Relaxed crystal structures

NbCl4 (C2/m), relaxed in r2SCAN+D4:
{"group": "I2/m", "cell": {"a": 8.258, "b": 6.818, "c": 8.902, "beta": 92.21}, "sites": [["Nb", "4g", 0, 0.2194, 0], ["Cl", "4i", 0.0345, 0, 0.2136], ["Cl", "4i", 0.0298, 0.5, 0.1864], ["Cl", "8j", 0.2757, 0.2447, 0.9713]]}

Si3OCl4 (P21/m), relaxed in r2SCAN+D4:
{"group": "P2_1/m", "cell": {"a": 7.743, "b": 3.971, "c": 13.999, "beta": 102.72}, "sites": [["Si", "2e", 0.9748, 0.25, 0.0401], ["Si", "2e", 0.2174, 0.25, 0.2617], ["Si", "2e", 0.1508, 0.75, 0.3368], ["O", "2e", 0.1013, 0.25, 0.1496], ["Cl", "2e", 0.7132, 0.25, 0.0487], ["Cl", "2e", 0.4809, 0.25, 0.2589], ["Cl", "2e", 0.8805, 0.75, 0.3212], ["Cl", "2e", 0.2762, 0.75, 0.4815]]}

SbOCl (P21/m), relaxed in r2SCAN+rVV10:
{"group": "P2_1/m", "cell": {"a": 6.141, "b": 4.123, "c": 5.766, "beta": 115.99}, "sites": [["Sb", "2e", 0.2406, 0.25, 0.1102], ["O", "2e", 0.8778, 0.25, 0.9239], ["Cl", "2e", 0.2679, 0.25, 0.5436]]}

SbOCl (Pnma), relaxed in r2SCAN+D4:
{"group": "Pnma", "cell": {"a": 11.303, "b": 4.132, "c": 6.272}, "sites": [["Sb", "4c", 0.9449, 0.25, 0.1867], ["O", "4c", 0.0178, 0.25, 0.8954], ["Cl", "4c", 0.13, 0.25, 0.385]]}

SbOCl (C2/m), relaxed in r2SCAN+D4:
{"group": "C2/m", "cell": {"a": 10.672, "b": 4.112, "c": 6.343, "beta": 108.89}, "sites": [["Sb", "4i", 0.1862, 0, 0.2819], ["O", "4i", 0.2661, 0, 0.6144], ["Cl", "4i", 0.3919, 0, 0.1917]]}

SbOCl (Pnma), relaxed in r2SCAN+D4:
{"group": "Pnma", "cell": {"a": 11.813, "b": 4.144, "c": 5.736}, "sites": [["Sb", "4c", 0.111, 0.25, 0.9748], ["O", "4c", 0.9419, 0.25, 0.9919], ["Cl", "4c", 0.1447, 0.25, 0.3947]]}

SbOCl (Ama2), relaxed in r2SCAN+D4:
{"group": "Ama2", "cell": {"a": 4.163, "b": 11.768, "c": 5.681}, "sites": [["Sb", "4b", 0.25, 0.1121, 0], ["O", "4b", 0.25, 0.9422, 0.009], ["Cl", "4b", 0.25, 0.1405, 0.426]]}

SbOCl (P21/m), relaxed in r2SCAN+D4:
{"group": "P2_1/m", "cell": {"a": 17.665, "b": 4.139, "c": 5.751, "beta": 100.59}, "sites": [["Sb", "2e", 0.0755, 0.25, 0.0162], ["Sb", "2e", 0.2652, 0.75, 0.616], ["Sb", "2e", 0.4172, 0.25, 0.726], ["O", "2e", 0.9605, 0.25, 0.9695], ["O", "2e", 0.3806, 0.75, 0.6891], ["O", "2e", 0.3021, 0.25, 0.6726], ["Cl", "2e", 0.099, 0.25, 0.4482], ["Cl", "2e", 0.2409, 0.75, 0.0186], ["Cl", "2e", 0.4238, 0.25, 0.3066]]}
